Relaxed structures from a DFT study of cyclo[CCHCHCHCHCH] adsorbed on Si-terminated Mo3Si(110)

They can include metastable forms and reference structures, such as a clean host or a free molecule. Learned potentials proposed many of the starting structures, and made any amorphous part.

A slab (C6H5Mo48Si24), relaxed in rev-vdW-DF2 with the first 32 atoms held:
83
Lattice="11.9807 0 0 -3.9936 11.2955 0 0 0 25" pbc="T T F"
Si 5.99 0 6
Si 9.984 1.412 6
Si 1.997 2.824 6
Si 5.99 4.236 6
Si -1.997 5.648 6
Si 1.997 7.06 6
Si 5.99 8.472 6
Si -1.997 9.884 6
Mo 0.499 0.706 6.865
Mo 3.494 0.706 6.865
Mo -0.499 3.53 6.865
Mo 8.486 3.53 6.865
Mo 4.493 6.354 6.865
Mo 7.488 6.354 6.865
Mo 0.499 9.178 6.865
Mo 3.494 9.178 6.865
Mo 7.987 0.706 7.729
Mo 5.99 2.118 7.729
Mo 3.994 3.53 7.729
Mo 1.997 4.942 7.729
Mo 0 6.354 7.729
Mo -1.997 7.766 7.729
Mo 7.987 9.178 7.729
Mo 5.99 10.589 7.729
Mo 1.498 2.118 8.594
Mo 10.483 2.118 8.594
Mo 6.489 4.942 8.594
Mo 9.485 4.942 8.594
Mo 2.496 7.766 8.594
Mo 5.491 7.766 8.594
Mo -1.498 10.589 8.594
Mo 1.498 10.589 8.594
Si -0.001 0.014 9.449
Si 3.986 1.397 9.437
Si 8.006 2.833 9.435
Si -0.003 4.227 9.431
Si 3.996 5.661 9.428
Si 7.978 7.053 9.433
Si 0.012 8.489 9.443
Si 3.992 9.881 9.436
Mo 6.565 0.771 10.309
Mo 5.423 3.443 10.31
Mo 2.552 3.615 10.319
Mo 1.439 6.276 10.321
Mo -1.431 6.439 10.314
Mo -2.571 9.108 10.314
Mo 6.529 9.271 10.321
Mo 9.436 0.607 10.361
Mo 7.985 4.95 11.148
Mo 5.979 6.34 11.137
Mo 1.998 0.713 11.166
Mo 0.007 2.13 11.158
Mo 9.996 3.57 11.151
Mo 3.99 7.77 11.161
Mo 2.01 9.191 11.178
Mo 0.002 10.593 11.155
Mo 7.521 2.224 12.049
Mo 4.449 2.062 12.107
Mo 0.453 4.882 12.107
Mo 3.539 5.014 12.098
Mo 8.432 7.681 12.08
Mo -0.453 7.832 12.108
Mo 4.463 10.453 12.236
Mo 7.557 10.679 12.159
Si 6.03 0.086 12.677
Si 9.944 1.519 12.704
Si 2.043 2.893 12.693
Si 5.935 4.182 12.682
Si -1.949 5.733 12.692
Si 1.951 7.001 12.692
Si 6.066 8.464 12.658
Si -2.032 9.808 12.677
C 10.113 0.307 14.126
H 0.286 0.489 14.48
H 7.98 0.176 14.623
C 4.942 10.941 14.632
C 7.396 11.14 14.595
C 5.064 9.764 15.381
C 7.472 9.989 15.401
H 4.161 9.263 15.74
C 6.329 9.263 15.73
H 8.449 9.656 15.758
H 6.411 8.344 16.311

A slab (C6H5Mo48Si24), relaxed in rev-vdW-DF2 with the first 32 atoms held:
83
Lattice="11.9807 0 0 -3.9936 11.2955 0 0 0 25" pbc="T T F"
Si 5.99 0 6
Si 9.984 1.412 6
Si 1.997 2.824 6
Si 5.99 4.236 6
Si -1.997 5.648 6
Si 1.997 7.06 6
Si 5.99 8.472 6
Si -1.997 9.884 6
Mo 0.499 0.706 6.865
Mo 3.494 0.706 6.865
Mo -0.499 3.53 6.865
Mo 8.486 3.53 6.865
Mo 4.493 6.354 6.865
Mo 7.488 6.354 6.865
Mo 0.499 9.178 6.865
Mo 3.494 9.178 6.865
Mo 7.987 0.706 7.729
Mo 5.99 2.118 7.729
Mo 3.994 3.53 7.729
Mo 1.997 4.942 7.729
Mo 0 6.354 7.729
Mo -1.997 7.766 7.729
Mo 7.987 9.178 7.729
Mo 5.99 10.589 7.729
Mo 1.498 2.118 8.594
Mo 10.483 2.118 8.594
Mo 6.489 4.942 8.594
Mo 9.485 4.942 8.594
Mo 2.496 7.766 8.594
Mo 5.491 7.766 8.594
Mo -1.498 10.589 8.594
Mo 1.498 10.589 8.594
Si 0.007 0.013 9.431
Si 3.987 1.397 9.439
Si 7.993 2.836 9.437
Si -0.002 4.233 9.437
Si 3.996 5.656 9.448
Si 7.976 7.048 9.433
Si 0.015 8.484 9.441
Si 3.985 9.876 9.433
Mo 9.422 0.622 10.32
Mo 6.55 0.789 10.32
Mo 5.42 3.455 10.321
Mo 2.565 3.604 10.318
Mo -1.446 6.441 10.306
Mo -2.56 9.096 10.314
Mo 6.55 9.265 10.316
Mo 1.457 6.275 10.358
Mo 4.005 7.782 11.14
Mo 1.994 0.702 11.155
Mo -0.004 2.106 11.155
Mo 9.977 3.525 11.155
Mo 7.987 4.942 11.159
Mo 5.992 6.362 11.15
Mo 2.008 9.195 11.167
Mo -0.002 10.587 11.161
Mo 0.407 4.808 12.036
Mo 4.434 2.042 12.101
Mo 7.535 2.182 12.108
Mo 3.577 5.041 12.131
Mo 8.442 7.705 12.103
Mo -0.459 7.826 12.087
Mo 4.448 10.529 12.112
Mo 7.537 10.659 12.1
Si 6.033 0.078 12.693
Si 9.937 1.346 12.689
Si 2.05 2.89 12.688
Si 5.95 4.161 12.679
Si -1.95 5.716 12.684
Si 6.039 8.542 12.684
Si -2.042 9.817 12.686
Si 1.967 7.102 12.752
H 4.632 6.606 14.166
C 2.498 6.239 14.361
C 3.86 6.033 14.688
H 0.463 5.77 14.97
C 1.524 5.615 15.187
C 4.227 5.202 15.764
H 5.286 5.049 15.985
C 1.895 4.825 16.261
C 3.254 4.595 16.541
H 1.126 4.372 16.89
H 3.538 3.954 17.376

A slab (C6H5Mo48Si24), relaxed in rev-vdW-DF2 with the first 32 atoms held:
83
Lattice="11.9807 0 0 -3.9936 11.2955 0 0 0 25" pbc="T T F"
Si 5.99 0 6
Si 9.984 1.412 6
Si 1.997 2.824 6
Si 5.99 4.236 6
Si -1.997 5.648 6
Si 1.997 7.06 6
Si 5.99 8.472 6
Si -1.997 9.884 6
Mo 0.499 0.706 6.865
Mo 3.494 0.706 6.865
Mo -0.499 3.53 6.865
Mo 8.486 3.53 6.865
Mo 4.493 6.354 6.865
Mo 7.488 6.354 6.865
Mo 0.499 9.178 6.865
Mo 3.494 9.178 6.865
Mo 7.987 0.706 7.729
Mo 5.99 2.118 7.729
Mo 3.994 3.53 7.729
Mo 1.997 4.942 7.729
Mo 0 6.354 7.729
Mo -1.997 7.766 7.729
Mo 7.987 9.178 7.729
Mo 5.99 10.589 7.729
Mo 1.498 2.118 8.594
Mo 10.483 2.118 8.594
Mo 6.489 4.942 8.594
Mo 9.485 4.942 8.594
Mo 2.496 7.766 8.594
Mo 5.491 7.766 8.594
Mo -1.498 10.589 8.594
Mo 1.498 10.589 8.594
Si 0.007 0.016 9.437
Si 3.986 1.402 9.434
Si 7.995 2.837 9.437
Si -0.007 4.218 9.438
Si 4.004 5.659 9.437
Si 7.986 7.058 9.45
Si 0.013 8.483 9.437
Si 3.979 9.871 9.438
Mo 9.418 0.624 10.317
Mo 6.547 0.792 10.318
Mo 5.431 3.445 10.322
Mo 2.558 3.612 10.318
Mo 1.443 6.264 10.317
Mo -1.431 6.427 10.307
Mo -2.541 9.114 10.348
Mo 6.537 9.265 10.307
Mo 2.006 0.707 11.148
Mo -0.002 10.599 11.148
Mo 0.002 2.113 11.162
Mo 9.984 3.529 11.163
Mo 7.986 4.935 11.162
Mo 5.985 6.35 11.162
Mo 3.993 7.765 11.163
Mo 1.992 9.177 11.162
Mo 8.433 7.69 12.048
Mo 4.446 2.051 12.11
Mo 7.532 2.177 12.11
Mo 0.45 4.876 12.107
Mo 3.536 5.002 12.11
Mo -0.459 7.829 12.073
Mo 4.448 10.521 12.107
Mo 7.535 10.648 12.073
Si 6.037 0.057 12.685
Si 9.942 1.342 12.684
Si 2.036 2.886 12.685
Si 5.943 4.168 12.692
Si -1.953 5.721 12.688
Si 1.945 6.996 12.684
Si 6.045 8.537 12.688
Si -1.997 9.882 12.823
H 3.436 0.575 14.592
C -1.826 10.118 14.698
H 8.916 8.401 15.16
C -1.071 11.164 15.253
C -2.472 9.225 15.57
C 3.029 0.019 16.634
H 3.621 0.839 17.046
C -2.368 9.375 16.953
C -1.615 10.42 17.488
H -2.879 8.672 17.614
H -1.535 10.54 18.569

A slab (C6H5Mo48Si24), relaxed in rev-vdW-DF2 with the first 32 atoms held:
83
Lattice="11.9807 0 0 -3.9936 11.2955 0 0 0 25" pbc="T T F"
Si 5.99 0 6
Si 9.984 1.412 6
Si 1.997 2.824 6
Si 5.99 4.236 6
Si -1.997 5.648 6
Si 1.997 7.06 6
Si 5.99 8.472 6
Si -1.997 9.884 6
Mo 0.499 0.706 6.865
Mo 3.494 0.706 6.865
Mo -0.499 3.53 6.865
Mo 8.486 3.53 6.865
Mo 4.493 6.354 6.865
Mo 7.488 6.354 6.865
Mo 0.499 9.178 6.865
Mo 3.494 9.178 6.865
Mo 7.987 0.706 7.729
Mo 5.99 2.118 7.729
Mo 3.994 3.53 7.729
Mo 1.997 4.942 7.729
Mo 0 6.354 7.729
Mo -1.997 7.766 7.729
Mo 7.987 9.178 7.729
Mo 5.99 10.589 7.729
Mo 1.498 2.118 8.594
Mo 10.483 2.118 8.594
Mo 6.489 4.942 8.594
Mo 9.485 4.942 8.594
Mo 2.496 7.766 8.594
Mo 5.491 7.766 8.594
Mo -1.498 10.589 8.594
Mo 1.498 10.589 8.594
Si 0.007 0.016 9.437
Si 3.986 1.402 9.434
Si 7.995 2.837 9.437
Si -0.007 4.218 9.438
Si 4.004 5.659 9.436
Si 7.986 7.058 9.45
Si 0.013 8.483 9.436
Si 3.979 9.871 9.438
Mo 9.419 0.624 10.317
Mo 6.548 0.792 10.318
Mo 5.431 3.445 10.322
Mo 2.558 3.612 10.318
Mo 1.443 6.264 10.317
Mo -1.431 6.427 10.307
Mo -2.54 9.114 10.348
Mo 6.538 9.265 10.307
Mo -0.001 10.599 11.145
Mo 2.006 0.706 11.151
Mo 0.002 2.113 11.162
Mo 9.984 3.529 11.163
Mo 7.986 4.935 11.162
Mo 5.984 6.35 11.162
Mo 3.993 7.765 11.163
Mo 1.992 9.178 11.161
Mo 8.433 7.69 12.048
Mo 4.447 2.051 12.11
Mo 7.531 2.176 12.11
Mo 0.45 4.875 12.107
Mo 3.536 5.002 12.11
Mo -0.458 7.829 12.072
Mo 4.448 10.521 12.107
Mo 7.536 10.646 12.076
Si 6.036 0.057 12.684
Si 9.942 1.342 12.684
Si 2.036 2.886 12.685
Si 5.943 4.168 12.692
Si -1.953 5.721 12.688
Si 1.945 6.997 12.684
Si 6.045 8.537 12.688
Si -2.001 9.883 12.825
H 3.427 0.578 14.594
C -1.755 10.066 14.697
H -2.901 8.285 15.158
C -1.013 11.121 15.253
C -2.318 9.116 15.567
C -0.836 11.224 16.631
C -2.142 9.217 16.947
H 3.738 0.757 17.043
C -1.399 10.27 17.482
H -2.586 8.469 17.607
H -1.26 10.35 18.561
